Relaxed crystal structures

Sr2Mg2As3 (C2/m), relaxed in r2SCAN+rVV10:
{"group": "C2/m", "cell": {"a": 16.411, "b": 4.413, "c": 12.309, "beta": 126.12}, "sites": [["Sr", "4i", 0.1134, 0, 0.4629], ["Sr", "4i", 0.2304, 0, 0.8311], ["Mg", "4i", 0.0878, 0, 0.156], ["Mg", "4i", 0.4595, 0, 0.1829], ["As", "4i", 0.1172, 0, 0.9654], ["As", "4i", 0.3463, 0, 0.6953], ["As", "4i", 0.4256, 0, 0.3782]]}

MgGa2SnAs4 (I-4), relaxed in r2SCAN+rVV10:
{"group": "I-4", "cell": {"a": 5.847, "c": 11.6}, "sites": [["Ga", "2a", 0, 0, 0], ["Ga", "2c", 0, 0.5, 0.25], ["Sn", "2b", 0, 0, 0.5], ["Mg", "2d", 0, 0.5, 0.75], ["As", "8g", 0.2294, 0.2472, 0.1278]]}

MgAl2SnAs4 (I-4), relaxed in r2SCAN+rVV10:
{"group": "I-4", "cell": {"a": 5.844, "c": 11.632}, "sites": [["Al", "2a", 0, 0, 0], ["Al", "2c", 0, 0.5, 0.25], ["Sn", "2b", 0, 0, 0.5], ["Mg", "2d", 0, 0.5, 0.75], ["As", "8g", 0.229, 0.2477, 0.1274]]}

Mg2CdAs2 (P3m1), relaxed in r2SCAN+rVV10:
{"group": "P3m1", "cell": {"a": 4.263, "c": 6.825}, "sites": [["Mg", "1a", 0, 0, 0], ["Mg", "1b", "1/3", "2/3", 0.64], ["Cd", "1c", "2/3", "1/3", 0.3722], ["As", "1b", "1/3", "2/3", 0.2238], ["As", "1c", "2/3", "1/3", 0.7778]]}

MgZnGe2As4 (P2221), relaxed in r2SCAN+rVV10:
{"group": "P222_1", "cell": {"a": 5.52, "b": 12.265, "c": 5.666}, "sites": [["Mg", "2c", 0, 0.1416, 0.25], ["Zn", "2d", 0.5, 0.3939, 0.25], ["Ge", "2c", 0, 0.6452, 0.25], ["Ge", "2d", 0.5, 0.8941, 0.25], ["As", "2a", 0.2338, 0, 0], ["As", "2b", 0.8124, 0.5, 0], ["As", "4e", 0.2961, 0.7548, 0.4802]]}

MgZnGe2As4 (P2221), relaxed in r2SCAN+rVV10:
{"group": "P222_1", "cell": {"a": 5.784, "b": 11.189, "c": 5.771}, "sites": [["Mg", "2c", 0, 0.1267, 0.25], ["Zn", "2d", 0.5, 0.3777, 0.25], ["Ge", "2c", 0, 0.6219, 0.25], ["Ge", "2d", 0.5, 0.8715, 0.25], ["As", "2a", 0.2713, 0, 0], ["As", "2b", 0.2454, 0.5, 0], ["As", "4e", 0.2556, 0.7437, 0.488]]}

MgZnGe2As4 (Pc), relaxed in r2SCAN+rVV10:
{"group": "Pn", "cell": {"a": 8.124, "b": 6.937, "c": 6.638, "beta": 89.94}, "sites": [["Mg", "2a", 0.625, 0.8401, 0], ["Zn", "2a", 0.8786, 0.3403, 0.0011], ["Ge", "2a", 0.1282, 0.8213, -0.0002], ["Ge", "2a", 0.3744, 0.3287, 0.0002], ["As", "2a", 0.6267, 0.8423, 0.391], ["As", "2a", 0.8687, 0.344, 0.3714], ["As", "2a", 0.1262, 0.8101, 0.3677], ["As", "2a", 0.3848, 0.332, 0.3685]]}

MgZnGe2As4 (C2), relaxed in r2SCAN+rVV10:
{"group": "C2", "cell": {"a": 12.549, "b": 5.778, "c": 11.595, "beta": 117.4}, "sites": [["Mg", "4c", 0.1252, 0, 0.436], ["Zn", "4c", 0.1254, 0.9957, 0.9392], ["Ge", "4c", 0.1245, 0.4963, 0.1795], ["Ge", "4c", 0.1249, 0.4987, 0.6949], ["As", "2a", 0, 0.2432, 0], ["As", "2b", 0, 0.2773, 0.5], ["As", "4c", 0.0015, 0.7354, 0.7599], ["As", "4c", 0.2489, 0.2455, 0.8772], ["As", "4c", 0.2486, 0.7511, 0.6403]]}
